Relaxed surfaces of Ag (P63/mmc)

Miller indices refer to the conventional cell with roughly a = 2.9 Å, c = 9.5 Å. A slab's termination, or an adsorbate's site, needn't be the most stable one. Unless it was free, the lattice is the bulk crystal's, which may come from another functional.

A (10-12) slab (Ag28), relaxed in r2SCAN+rVV10:
28
Lattice="2.8801 0 0 0 10.6764 0 0 0 28.3665" pbc="T T F"
Ag 1.44 1.704 7.26
Ag 0 4.181 7.573
Ag 1.44 9.518 7.586
Ag 1.44 6.651 7.91
Ag 0 0.519 9.41
Ag 0 8.33 9.746
Ag 1.44 3.012 9.787
Ag 0 5.491 10.135
Ag 1.44 10.03 11.612
Ag 0 1.831 11.972
Ag 1.44 7.189 11.975
Ag 1.44 4.323 12.338
Ag 0 8.879 13.832
Ag 1.44 0.677 14.183
Ag 0 6.015 14.183
Ag 0 3.151 14.535
Ag 1.44 7.706 16.029
Ag 1.44 4.84 16.391
Ag 0 10.199 16.395
Ag 1.44 2 16.755
Ag 0 6.539 18.232
Ag 0 3.7 18.62
Ag 1.44 9.018 18.579
Ag 0 0.834 18.956
Ag 1.44 5.378 20.457
Ag 1.44 2.512 20.78
Ag 0 7.849 20.793
Ag 1.44 10.326 21.107

A (10-10) slab (Ag24), relaxed in r2SCAN+rVV10:
24
Lattice="2.8801 0 0 0 9.4394 0 0 0 28.534" pbc="T T F"
Ag 0 7.08 7.324
Ag 1.44 0.005 8.023
Ag 1.44 4.715 8.023
Ag 0 2.36 8.779
Ag 1.44 7.08 9.745
Ag 0 0.019 10.516
Ag 0 4.7 10.516
Ag 1.44 2.36 11.337
Ag 0 7.08 12.198
Ag 1.44 0.004 13.017
Ag 1.44 4.715 13.017
Ag 0 2.36 13.846
Ag 1.44 7.08 14.688
Ag 0 4.724 15.517
Ag 0 9.435 15.517
Ag 1.44 2.36 16.336
Ag 0 7.08 17.197
Ag 1.44 4.739 18.018
Ag 1.44 9.42 18.018
Ag 0 2.36 18.789
Ag 1.44 7.08 19.755
Ag 0 4.724 20.511
Ag 0 9.435 20.511
Ag 1.44 2.36 21.21

A (0001) slab (Ag8), relaxed in r2SCAN+rVV10 with the first 4 atoms held:
8
Lattice="2.8801 0 0 -1.44 2.4942 0 0 0 30.9189" pbc="T T F"
Ag 1.44 0.831 11.92
Ag 0 0 14.28
Ag 0 1.663 16.639
Ag 0 0 18.999
Ag 0 1.663 7.204
Ag 0 0 9.555
Ag 1.44 0.831 21.364
Ag 0 0 23.722

A (20-23) slab (Ag72), relaxed in r2SCAN+rVV10:
72
Lattice="2.8801 0 0 0 40.6152 0 0 0 24.8343" pbc="T T F"
Ag 0 -0.004 7.349
Ag 0 32.831 7.745
Ag 1.44 12.508 7.762
Ag 0 14.989 7.777
Ag 1.44 35.315 7.791
Ag 1.44 17.455 7.935
Ag 0 37.804 7.881
Ag 1.44 9.708 8.398
Ag 0 30.025 8.373
Ag 1.44 1.951 8.829
Ag 0 4.42 8.937
Ag 0 22.233 8.905
Ag 1.44 24.715 8.929
Ag 1.44 6.899 9.008
Ag 0 27.202 8.987
Ag 0 19.43 9.423
Ag 1.44 39.688 9.559
Ag 0 11.57 10.032
Ag 1.44 31.887 10.015
Ag 1.44 14.097 10.122
Ag 0 34.404 10.123
Ag 0 16.607 10.207
Ag 1.44 36.899 10.204
Ag 1.44 29.064 10.636
Ag 0 8.75 10.667
Ag 0 0.97 11.183
Ag 1.44 21.245 11.161
Ag 1.44 3.474 11.26
Ag 0 5.974 11.342
Ag 0 23.778 11.268
Ag 1.44 26.282 11.321
Ag 1.44 18.486 11.824
Ag 0 38.781 11.864
Ag 1.44 10.636 12.331
Ag 0 30.955 12.313
Ag 0 13.163 12.417
Ag 1.44 33.47 12.417
Ag 1.44 15.689 12.503
Ag 0 35.986 12.522
Ag 1.44 7.839 13.011
Ag 0 28.16 12.97
Ag 1.44 0.044 13.513
Ag 0 20.352 13.492
Ag 0 2.547 13.566
Ag 1.44 22.851 13.574
Ag 1.44 5.08 13.674
Ag 0 25.356 13.651
Ag 0 17.576 14.167
Ag 1.44 37.877 14.199
Ag 0 9.719 14.627
Ag 1.44 30.042 14.63
Ag 1.44 12.228 14.713
Ag 0 32.537 14.711
Ag 0 14.756 14.803
Ag 1.44 35.053 14.819
Ag 1.44 27.253 15.275
Ag 0 6.896 15.412
Ag 1.44 19.426 15.826
Ag 0 39.739 15.847
Ag 1.44 1.611 15.906
Ag 0 4.093 15.929
Ag 0 21.906 15.897
Ag 1.44 24.375 16.005
Ag 1.44 16.618 16.436
Ag 0 36.915 16.461
Ag 1.44 8.871 16.899
Ag 0 29.136 16.953
Ag 1.44 31.626 17.043
Ag 0 11.337 17.057
Ag 1.44 13.818 17.072
Ag 0 34.11 17.089
Ag 0 26.33 17.485

A (20-25) slab (Ag80), relaxed in r2SCAN+rVV10:
80
Lattice="2.8801 0 0 0 45.2521 0 0 0 24.8057" pbc="T T F"
Ag 0 4.001 7.325
Ag 1.44 12.141 7.692
Ag 0 34.768 7.705
Ag 1.44 6.418 7.806
Ag 1.44 9.274 7.757
Ag 0 31.905 7.767
Ag 0 29.051 7.867
Ag 0 14.573 8.229
Ag 1.44 37.192 8.23
Ag 0 0.106 8.694
Ag 1.44 22.73 8.74
Ag 1.44 16.999 8.817
Ag 1.44 19.874 8.785
Ag 0 39.621 8.797
Ag 0 42.497 8.76
Ag 1.44 2.5 9.235
Ag 0 25.152 9.245
Ag 0 10.762 9.737
Ag 1.44 33.38 9.746
Ag 0 7.869 9.799
Ag 1.44 27.554 9.792
Ag 1.44 30.487 9.815
Ag 0 4.978 9.92
Ag 1.44 13.207 10.336
Ag 0 35.826 10.344
Ag 1.44 44.009 10.74
Ag 0 18.491 10.825
Ag 0 21.362 10.778
Ag 1.44 41.118 10.8
Ag 0 15.641 10.914
Ag 1.44 38.256 10.906
Ag 0 1.202 11.375
Ag 1.44 23.828 11.376
Ag 1.44 9.371 11.809
Ag 0 31.986 11.813
Ag 1.44 6.495 11.898
Ag 0 26.265 11.935
Ag 0 29.097 11.868
Ag 1.44 3.613 11.981
Ag 0 11.817 12.396
Ag 1.44 34.437 12.409
Ag 0 42.641 12.824
Ag 1.44 17.158 12.938
Ag 1.44 19.99 12.871
Ag 0 39.759 12.908
Ag 1.44 14.269 12.992
Ag 0 36.883 12.997
Ag 0 22.426 13.43
Ag 1.44 45.052 13.431
Ag 0 7.998 13.9
Ag 1.44 30.613 13.892
Ag 0 5.136 14.005
Ag 1.44 24.892 14.028
Ag 1.44 27.763 13.98
Ag 0 2.245 14.065
Ag 1.44 10.428 14.462
Ag 0 33.047 14.47
Ag 1.44 41.276 14.886
Ag 0 15.767 14.99
Ag 0 18.7 15.014
Ag 1.44 38.385 15.007
Ag 0 12.874 15.06
Ag 1.44 35.492 15.069
Ag 1.44 21.102 15.561
Ag 0 43.754 15.571
Ag 1.44 3.757 16.046
Ag 1.44 6.633 16.008
Ag 0 26.38 16.021
Ag 0 29.255 15.989
Ag 1.44 0.896 16.112
Ag 0 23.524 16.066
Ag 0 9.062 16.576
Ag 1.44 31.681 16.577
Ag 1.44 17.203 16.939
Ag 1.44 14.349 17.039
Ag 0 36.981 17.049
Ag 0 39.837 16.999
Ag 1.44 11.486 17.101
Ag 0 34.113 17.113
Ag 1.44 42.253 17.481

A (30-31) slab (Ag52), relaxed in r2SCAN+rVV10 with the first 19 atoms held:
52
Lattice="2.8801 0 0 1.44 28.4277 0 0 0 25.5808" pbc="T T F"
Ag 1.44 1.84 10.927
Ag 2.88 13.667 11.134
Ag 1.44 25.493 11.341
Ag 2.88 18.368 11.548
Ag 1.44 11.243 11.755
Ag 2.88 23.07 11.962
Ag 2.88 6.469 12.169
Ag 2.88 27.771 12.376
Ag 1.44 20.646 12.583
Ag 1.44 4.045 12.79
Ag 2.88 15.872 12.997
Ag 1.44 8.746 13.204
Ag 2.88 1.621 13.412
Ag 1.44 13.448 13.619
Ag 2.88 25.275 13.826
Ag 1.44 18.149 14.033
Ag 2.88 11.024 14.24
Ag 1.44 22.851 14.447
Ag 1.44 6.25 14.654
Ag 2.88 6.919 7.313
Ag 2.88 28.222 7.523
Ag 1.44 4.5 7.819
Ag 2.88 16.305 8.136
Ag 1.44 9.211 8.23
Ag 2.88 2.091 8.391
Ag 1.44 13.884 8.646
Ag 2.88 25.691 8.857
Ag 1.44 18.601 9.064
Ag 2.88 11.48 9.224
Ag 1.44 23.285 9.476
Ag 1.44 6.693 9.729
Ag 1.44 27.979 9.908
Ag 2.88 20.871 10.056
Ag 2.88 4.248 10.301
Ag 1.44 16.088 10.546
Ag 2.88 8.99 10.714
Ag 1.44 27.523 14.864
Ag 2.88 20.428 15.035
Ag 2.88 3.811 15.262
Ag 1.44 15.649 15.524
Ag 2.88 8.51 15.762
Ag 1.44 1.385 15.858
Ag 2.88 13.243 16.108
Ag 1.44 25.038 16.36
Ag 2.88 17.918 16.518
Ag 1.44 10.823 16.649
Ag 2.88 22.629 16.931
Ag 2.88 5.982 17.097
Ag 1.44 20.21 17.445
Ag 2.88 27.307 17.351
Ag 1.44 3.593 17.757
Ag 2.88 1.174 18.271

A (20-23) slab (Ag36), relaxed in r2SCAN+rVV10 with the first 14 atoms held:
36
Lattice="2.8801 0 0 1.44 20.3076 0 0 0 24.3513" pbc="T T F"
Ag 1.44 18.469 10.195
Ag 1.44 10.663 10.678
Ag 2.88 13.163 10.775
Ag 1.44 15.663 10.871
Ag 1.44 7.856 11.354
Ag 1.44 0.049 11.837
Ag 2.88 2.55 11.934
Ag 1.44 5.05 12.031
Ag 2.88 17.55 12.514
Ag 2.88 9.744 12.997
Ag 1.44 12.244 13.093
Ag 2.88 14.744 13.19
Ag 2.88 6.937 13.673
Ag 1.44 19.438 14.156
Ag 1.44 1.897 7.254
Ag 2.88 4.38 7.293
Ag 1.44 6.853 7.468
Ag 2.88 19.403 7.905
Ag 2.88 11.614 8.404
Ag 1.44 14.107 8.454
Ag 2.88 16.598 8.541
Ag 2.88 8.822 8.96
Ag 2.88 0.97 9.528
Ag 1.44 3.481 9.629
Ag 2.88 5.985 9.73
Ag 1.44 1.622 14.24
Ag 2.88 4.132 14.34
Ag 1.44 16.645 14.821
Ag 1.44 8.806 15.326
Ag 2.88 11.292 15.412
Ag 1.44 13.764 15.537
Ag 1.44 6.005 15.963
Ag 2.88 18.536 16.484
Ag 2.88 0.712 16.578
Ag 1.44 3.198 16.616
Ag 2.88 15.715 17.025

A (20-21) slab (Ag72), relaxed in r2SCAN+rVV10:
72
Lattice="2.8801 0 0 0 38.0856 0 0 0 25.5274" pbc="T T F"
Ag 0 0.01 7.348
Ag 0 26.173 7.393
Ag 1.44 7.117 7.474
Ag 1.44 23.733 7.799
Ag 0 4.684 7.868
Ag 1.44 2.258 8.326
Ag 0 21.315 8.332
Ag 1.44 28.425 8.404
Ag 0 9.363 8.484
Ag 1.44 16.429 8.584
Ag 0 35.509 8.564
Ag 0 14.003 9.04
Ag 1.44 33.083 9.049
Ag 0 18.707 9.528
Ag 0 30.651 9.493
Ag 1.44 11.587 9.555
Ag 1.44 37.737 9.724
Ag 1.44 25.85 9.792
Ag 0 6.793 9.878
Ag 1.44 4.33 10.333
Ag 0 23.391 10.276
Ag 1.44 20.899 10.749
Ag 0 1.893 10.841
Ag 0 28.107 10.874
Ag 1.44 9.048 10.959
Ag 0 16.154 10.991
Ag 1.44 35.191 11.033
Ag 1.44 13.696 11.521
Ag 0 32.742 11.523
Ag 1.44 30.318 12.021
Ag 0 11.266 12.08
Ag 1.44 18.38 12.079
Ag 0 25.522 12.22
Ag 0 37.419 12.184
Ag 1.44 6.481 12.307
Ag 1.44 23.059 12.723
Ag 0 4.035 12.804
Ag 0 20.613 13.221
Ag 1.44 1.572 13.307
Ag 1.44 27.76 13.343
Ag 0 8.714 13.449
Ag 1.44 15.829 13.447
Ag 0 34.862 13.506
Ag 0 13.398 14.006
Ag 1.44 32.438 14.005
Ag 1.44 10.94 14.537
Ag 0 29.989 14.495
Ag 0 18.046 14.568
Ag 1.44 25.201 14.686
Ag 1.44 37.072 14.653
Ag 0 6.195 14.779
Ag 0 22.764 15.194
Ag 1.44 3.703 15.252
Ag 1.44 20.301 15.649
Ag 0 1.244 15.735
Ag 0 27.442 15.803
Ag 1.44 8.387 15.999
Ag 0 15.507 15.972
Ag 1.44 34.529 16.035
Ag 1.44 13.092 16.488
Ag 0 32.097 16.479
Ag 0 10.665 16.943
Ag 1.44 17.731 17.043
Ag 1.44 29.671 16.963
Ag 0 36.754 17.124
Ag 1.44 5.779 17.195
Ag 0 24.836 17.202
Ag 0 3.361 17.728
Ag 1.44 22.41 17.66
Ag 1.44 0.921 18.134
Ag 0 19.977 18.053
Ag 1.44 27.084 18.179

A (10-11) slab (Ag24), relaxed in r2SCAN+rVV10 with the first 8 atoms held:
24
Lattice="2.8801 0 0 1.44 9.7633 0 0 0 27.8641" pbc="T T F"
Ag 2.88 5.145 12.023
Ag 1.44 2.651 12.224
Ag 2.88 0.158 12.425
Ag 1.44 7.215 13.43
Ag 1.44 4.508 14.434
Ag 2.88 2.014 14.635
Ag 2.88 9.284 14.836
Ag 2.88 6.577 15.841
Ag 2.88 6.382 7.277
Ag 1.44 3.92 7.411
Ag 2.88 1.457 7.646
Ag 1.44 8.511 8.513
Ag 1.44 5.796 9.636
Ag 2.88 3.289 9.832
Ag 1.44 0.765 10.003
Ag 2.88 7.862 11.004
Ag 2.88 3.875 16.853
Ag 1.44 1.391 17.052
Ag 1.44 8.652 17.245
Ag 1.44 5.956 18.241
Ag 1.44 3.194 19.306
Ag 2.88 0.727 19.46
Ag 2.88 8.023 19.663
Ag 2.88 5.307 20.552

A (20-25) slab (Ag40), relaxed in r2SCAN+rVV10 with the first 16 atoms held:
40
Lattice="2.8801 0 0 1.44 22.626 0 0 0 24.3722" pbc="T T F"
Ag 2.88 10.762 10.322
Ag 2.88 7.876 10.408
Ag 2.88 4.99 10.495
Ag 1.44 13.189 10.929
Ag 2.88 18.502 11.449
Ag 2.88 21.387 11.362
Ag 2.88 15.616 11.536
Ag 2.88 1.188 11.969
Ag 1.44 9.387 12.403
Ag 1.44 6.501 12.49
Ag 1.44 3.616 12.576
Ag 2.88 11.814 13.01
Ag 1.44 20.012 13.443
Ag 1.44 17.127 13.53
Ag 1.44 14.241 13.617
Ag 2.88 22.44 14.05
Ag 1.44 1.525 7.261
Ag 2.88 21.273 7.324
Ag 2.88 18.415 7.458
Ag 2.88 3.951 7.808
Ag 1.44 12.122 8.282
Ag 1.44 6.374 8.407
Ag 1.44 9.248 8.358
Ag 2.88 14.542 8.818
Ag 2.88 0.136 9.293
Ag 1.44 16.935 9.405
Ag 1.44 19.871 9.384
Ag 1.44 2.572 9.907
Ag 2.88 8.026 14.462
Ag 2.88 2.248 14.649
Ag 2.88 5.136 14.584
Ag 1.44 10.507 15.139
Ag 2.88 18.631 15.529
Ag 2.88 15.764 15.586
Ag 2.88 12.909 15.681
Ag 1.44 21.053 16.136
Ag 1.44 3.735 16.628
Ag 1.44 6.596 16.576
Ag 1.44 0.864 16.688
Ag 2.88 9.016 17.06

A (10-11) slab (Ag48), relaxed in r2SCAN+rVV10:
48
Lattice="2.8801 0 0 0 19.5267 0 0 0 28.8688" pbc="T T F"
Ag 0 19.509 7.319
Ag 0 16.797 8.213
Ag 1.44 7.013 8.269
Ag 0 4.556 8.397
Ag 1.44 14.33 8.415
Ag 1.44 2.092 8.572
Ag 0 11.863 8.638
Ag 0 9.145 9.505
Ag 1.44 18.871 9.634
Ag 0 6.428 10.623
Ag 1.44 16.182 10.629
Ag 1.44 3.91 10.807
Ag 0 13.686 10.834
Ag 0 1.423 11.027
Ag 1.44 11.164 10.994
Ag 1.44 8.5 11.992
Ag 0 18.253 12.038
Ag 1.44 5.786 13.004
Ag 0 15.542 13.037
Ag 0 3.284 13.225
Ag 1.44 13.039 13.222
Ag 0 10.56 13.422
Ag 1.44 0.791 13.455
Ag 0 7.859 14.416
Ag 1.44 17.608 14.453
Ag 0 5.149 15.414
Ag 1.44 14.907 15.447
Ag 1.44 2.656 15.644
Ag 0 12.428 15.646
Ag 1.44 9.925 15.832
Ag 0 0.154 15.865
Ag 1.44 7.214 16.831
Ag 0 16.967 16.877
Ag 1.44 4.517 17.842
Ag 0 14.303 17.875
Ag 1.44 11.781 18.035
Ag 0 2.03 18.061
Ag 0 9.285 18.24
Ag 1.44 19.039 18.246
Ag 0 6.596 19.235
Ag 1.44 16.322 19.364
Ag 1.44 13.604 20.231
Ag 0 3.848 20.297
Ag 1.44 1.384 20.472
Ag 0 11.137 20.453
Ag 0 18.454 20.6
Ag 1.44 8.669 20.656
Ag 1.44 5.958 21.55

A (20-21) slab (Ag36), relaxed in r2SCAN+rVV10 with the first 15 atoms held:
36
Lattice="2.8801 0 0 1.44 19.0428 0 0 0 25.4243" pbc="T T F"
Ag 2.88 1.904 10.806
Ag 1.44 9.031 10.909
Ag 2.88 16.159 11.012
Ag 1.44 13.71 11.527
Ag 2.88 11.262 12.042
Ag 1.44 18.389 12.146
Ag 1.44 6.474 12.249
Ag 2.88 4.026 12.764
Ag 1.44 1.577 13.279
Ag 2.88 8.705 13.382
Ag 1.44 15.832 13.485
Ag 2.88 13.384 14
Ag 1.44 10.935 14.515
Ag 2.88 18.063 14.618
Ag 2.88 6.147 14.721
Ag 0 0.001 7.312
Ag 1.44 7.127 7.412
Ag 2.88 4.687 7.817
Ag 1.44 2.256 8.283
Ag 2.88 9.374 8.44
Ag 1.44 16.462 8.536
Ag 2.88 14.035 9.051
Ag 1.44 11.601 9.532
Ag 2.88 18.702 9.688
Ag 2.88 6.79 9.817
Ag 1.44 4.331 10.287
Ag 1.44 3.692 15.22
Ag 2.88 1.25 15.719
Ag 1.44 8.363 15.923
Ag 2.88 15.496 16.001
Ag 1.44 13.069 16.48
Ag 2.88 10.633 16.916
Ag 1.44 17.72 17.091
Ag 1.44 5.786 17.154
Ag 2.88 3.369 17.704
Ag 1.44 0.927 18.121

A (30-32) slab (Ag52), relaxed in r2SCAN+rVV10:
52
Lattice="2.8801 0 0 0 28.7541 0 0 0 25.0445" pbc="T T F"
Ag 0 6.671 7.337
Ag 1.44 4.222 7.627
Ag 0 18.607 7.742
Ag 0 1.79 8.05
Ag 1.44 25.678 8.1
Ag 1.44 8.882 8.434
Ag 0 23.246 8.439
Ag 0 15.957 8.828
Ag 1.44 20.815 8.806
Ag 0 27.903 9.14
Ag 1.44 13.502 9.222
Ag 0 11.055 9.599
Ag 1.44 6.253 9.72
Ag 0 3.78 10.091
Ag 1.44 18.145 10.088
Ag 1.44 1.279 10.46
Ag 0 25.284 10.497
Ag 0 8.458 10.898
Ag 1.44 22.799 10.898
Ag 1.44 15.536 11.278
Ag 0 20.341 11.313
Ag 0 13.067 11.682
Ag 1.44 27.453 11.681
Ag 0 5.827 12.135
Ag 1.44 10.62 12.114
Ag 1.44 3.35 12.522
Ag 0 17.727 12.522
Ag 0 0.873 12.909
Ag 1.44 24.834 12.931
Ag 1.44 8.001 13.363
Ag 0 22.387 13.363
Ag 0 15.113 13.732
Ag 1.44 19.918 13.766
Ag 1.44 12.655 14.147
Ag 0 26.996 14.146
Ag 0 10.17 14.548
Ag 1.44 5.421 14.584
Ag 0 2.92 14.954
Ag 1.44 17.309 14.957
Ag 1.44 0.447 15.324
Ag 0 24.399 15.446
Ag 1.44 21.952 15.823
Ag 0 7.551 15.905
Ag 1.44 14.639 16.239
Ag 0 19.497 16.216
Ag 0 12.209 16.605
Ag 1.44 26.572 16.61
Ag 1.44 9.776 16.945
Ag 0 4.91 16.995
Ag 0 16.847 17.303
Ag 1.44 2.478 17.418
Ag 0 0.029 17.708

A (30-32) slab (Ag52), relaxed in r2SCAN+rVV10 with the first 20 atoms held:
52
Lattice="2.8801 0 0 0 28.7541 0 0 0 25.4539" pbc="T T F"
Ag 0 1.747 10.885
Ag 1.44 25.709 10.885
Ag 1.44 8.864 11.294
Ag 0 23.241 11.294
Ag 0 15.98 11.703
Ag 1.44 20.772 11.703
Ag 1.44 13.512 12.113
Ag 0 27.889 12.113
Ag 1.44 6.251 12.522
Ag 0 11.043 12.522
Ag 0 3.783 12.932
Ag 1.44 18.16 12.932
Ag 1.44 1.314 13.341
Ag 0 25.276 13.341
Ag 0 8.431 13.75
Ag 1.44 22.808 13.75
Ag 1.44 15.547 14.16
Ag 0 20.34 14.16
Ag 0 13.079 14.569
Ag 1.44 27.456 14.569
Ag 0 0.003 7.313
Ag 1.44 7.116 7.724
Ag 0 4.661 8.017
Ag 1.44 19.032 8.135
Ag 1.44 2.215 8.377
Ag 0 26.126 8.424
Ag 0 9.319 8.84
Ag 1.44 23.686 8.836
Ag 1.44 16.393 9.239
Ag 0 21.24 9.212
Ag 0 13.943 9.654
Ag 1.44 28.312 9.67
Ag 1.44 11.491 10.028
Ag 0 6.675 10.108
Ag 1.44 4.197 10.47
Ag 0 18.579 10.487
Ag 0 5.862 14.98
Ag 1.44 10.6 14.958
Ag 1.44 3.363 15.367
Ag 0 17.708 15.464
Ag 0 0.894 15.76
Ag 1.44 24.837 15.843
Ag 0 22.388 16.212
Ag 1.44 7.995 16.292
Ag 1.44 19.928 16.545
Ag 0 15.091 16.581
Ag 1.44 12.66 17.029
Ag 0 27.015 17.025
Ag 1.44 5.357 17.388
Ag 0 10.22 17.354
Ag 0 2.921 17.835
Ag 1.44 0.466 18.144

A (10-19) slab (Ag88), relaxed in r2SCAN+rVV10:
88
Lattice="2.8801 0 0 0 48.7041 0 0 0 25.035" pbc="T T F"
Ag 0 -0.004 7.326
Ag 1.44 17.299 7.741
Ag 0 41.654 7.726
Ag 0 11.026 7.793
Ag 1.44 35.378 7.807
Ag 1.44 4.775 7.864
Ag 0 29.096 7.903
Ag 1.44 46.412 8.169
Ag 0 22.068 8.263
Ag 1.44 8.725 8.622
Ag 0 15.004 8.567
Ag 0 33.086 8.639
Ag 1.44 39.363 8.568
Ag 0 2.469 8.677
Ag 1.44 26.799 8.737
Ag 1.44 19.776 9.092
Ag 0 44.136 9.066
Ag 1.44 12.754 9.498
Ag 0 37.114 9.511
Ag 0 6.483 9.574
Ag 0 24.525 9.626
Ag 1.44 30.839 9.583
Ag 1.44 0.2 9.738
Ag 0 17.503 10.136
Ag 1.44 41.849 10.125
Ag 0 10.419 10.519
Ag 1.44 34.782 10.537
Ag 1.44 4.149 10.592
Ag 0 28.493 10.615
Ag 1.44 22.242 10.677
Ag 0 46.557 10.661
Ag 1.44 15.163 11.068
Ag 0 39.517 11.077
Ag 1.44 8.108 11.459
Ag 1.44 26.161 11.539
Ag 0 32.47 11.469
Ag 0 1.856 11.559
Ag 0 19.929 11.639
Ag 1.44 44.258 11.617
Ag 0 12.855 12.017
Ag 1.44 37.214 12.036
Ag 0 5.814 12.43
Ag 1.44 30.17 12.431
Ag 0 23.882 12.518
Ag 1.44 48.234 12.518
Ag 1.44 17.595 12.604
Ag 0 41.95 12.605
Ag 1.44 10.551 12.999
Ag 0 34.91 13.018
Ag 1.44 3.506 13.418
Ag 0 27.836 13.396
Ag 1.44 21.604 13.496
Ag 0 45.909 13.476
Ag 0 15.294 13.566
Ag 1.44 39.657 13.576
Ag 0 8.247 13.958
Ag 1.44 32.601 13.967
Ag 0 1.208 14.374
Ag 0 19.272 14.42
Ag 1.44 25.522 14.358
Ag 1.44 43.616 14.443
Ag 1.44 12.982 14.498
Ag 0 37.345 14.516
Ag 1.44 5.915 14.91
Ag 0 30.261 14.899
Ag 1.44 47.564 15.297
Ag 0 23.24 15.409
Ag 0 10.65 15.524
Ag 1.44 16.925 15.452
Ag 1.44 35.011 15.537
Ag 0 41.282 15.461
Ag 1.44 27.989 15.943
Ag 0 3.629 15.969
Ag 1.44 20.965 16.298
Ag 0 14.679 16.396
Ag 1.44 39.039 16.413
Ag 0 45.295 16.358
Ag 1.44 8.402 16.467
Ag 0 32.76 16.468
Ag 0 25.696 16.772
Ag 1.44 1.353 16.866
Ag 0 18.668 17.132
Ag 1.44 12.386 17.228
Ag 0 36.738 17.242
Ag 1.44 42.99 17.171
Ag 0 6.111 17.309
Ag 1.44 30.466 17.294
Ag 0 47.769 17.709
